Relaxed structures: Hf2In4Ga

Films of Hf2In4Ga with (100) faces were cut to different thicknesses. Each has the bulk's composition, and bare surfaces. Indices refer to the conventional cell of the ordered crystal (P4/mbm). The in-plane lattice was held at the bulk's, and all atoms relaxed.

The (100) surface of Hf2In4Ga (P4/mbm), 5.0 Å film, relaxed in r2SCAN (VASP):
7
Lattice="10.1035 0 0 0 3.0405 0 0 0 17.2155" pbc="T T F"
In 7.986 1.52 5.958
In 4.895 1.52 7.14
Hf 7.491 0 8.543
Ga 0 1.52 8.608
Hf 2.612 0 8.673
In 5.208 1.52 10.075
In 2.118 1.52 11.258

The (100) surface of Hf2In4Ga (P4/mbm), 5.0 Å film, relaxed in PBEsol (VASP):
7
Lattice="10.0287 0 0 0 3.013 0 0 0 17.2155" pbc="T T F"
In 7.947 1.507 6.002
In 4.886 1.507 7.142
Hf 7.419 0 8.565
Ga 0 1.507 8.608
Hf 2.609 0 8.651
In 5.143 1.507 10.074
In 2.082 1.507 11.214

The (100) surface of Hf2In4Ga (P4/mbm), 10.0 Å film, relaxed in r2SCAN (VASP):
14
Lattice="10.1035 0 0 0 3.0405 0 0 0 22.2299" pbc="T T F"
In 5.699 1.52 6.477
Hf 8.225 0 7.146
In 3.214 1.52 7.921
Ga 0.148 1.52 8.293
In 7.001 1.52 9.39
Hf 1.694 0 10.123
In 4.33 1.52 10.908
In 9.381 1.52 11.321
Hf 6.746 0 12.107
In 1.949 1.52 12.84
Ga 5.2 1.52 13.937
In 8.266 1.52 14.308
Hf 3.173 0 15.083
In 0.647 1.52 15.753

The (100) surface of Hf2In4Ga (P4/mbm), 10.0 Å film, relaxed in PBEsol (VASP):
14
Lattice="10.0287 0 0 0 3.013 0 0 0 22.2299" pbc="T T F"
In 5.624 1.507 6.523
Hf 8.153 0 7.096
In 3.161 1.507 7.951
Ga 0.109 1.507 8.343
In 7.006 1.507 9.378
Hf 1.703 0 10.161
In 4.329 1.507 10.88
In 9.344 1.507 11.35
Hf 6.717 0 12.069
In 1.992 1.507 12.852
Ga 5.124 1.507 13.887
In 8.176 1.507 14.279
Hf 3.139 0 15.134
In 0.61 1.507 15.707

The (100) surface of Hf2In4Ga (P4/mbm), 15.0 Å film, relaxed in r2SCAN (VASP):
21
Lattice="10.1035 0 0 0 3.0405 0 0 0 27.2443" pbc="T T F"
In 5.734 1.52 6.469
Hf 8.283 0 7.058
In 3.194 1.52 7.861
Ga 0.176 1.52 8.285
In 7.115 1.52 9.329
Hf 1.717 0 10.136
In 4.366 1.52 10.75
In 9.447 1.52 11.427
Hf 6.792 0 11.966
In 2.079 1.52 12.896
Ga 5.052 1.52 13.622
In 8.024 1.52 14.348
Hf 3.311 0 15.279
In 0.657 1.52 15.817
In 5.738 1.52 16.494
Hf 8.386 0 17.108
In 2.989 1.52 17.915
Ga 9.927 1.52 18.959
In 6.909 1.52 19.384
Hf 1.82 0 20.186
In 4.369 1.52 20.775

The (100) surface of Hf2In4Ga (P4/mbm), 15.0 Å film, relaxed in PBEsol (VASP):
21
Lattice="10.0287 0 0 0 3.013 0 0 0 27.2443" pbc="T T F"
In 5.648 1.507 6.54
Hf 8.201 0 7.053
In 3.13 1.507 7.916
Ga 0.139 1.507 8.349
In 7.08 1.507 9.344
Hf 1.71 0 10.193
In 4.343 1.507 10.765
In 9.379 1.507 11.443
Hf 6.749 0 11.967
In 2.065 1.507 12.913
Ga 5.014 1.507 13.622
In 7.964 1.507 14.332
Hf 3.28 0 15.277
In 0.65 1.507 15.801
In 5.685 1.507 16.479
Hf 8.319 0 17.051
In 2.949 1.507 17.9
Ga 9.89 1.507 18.896
In 6.899 1.507 19.328
Hf 1.828 0 20.191
In 4.381 1.507 20.704
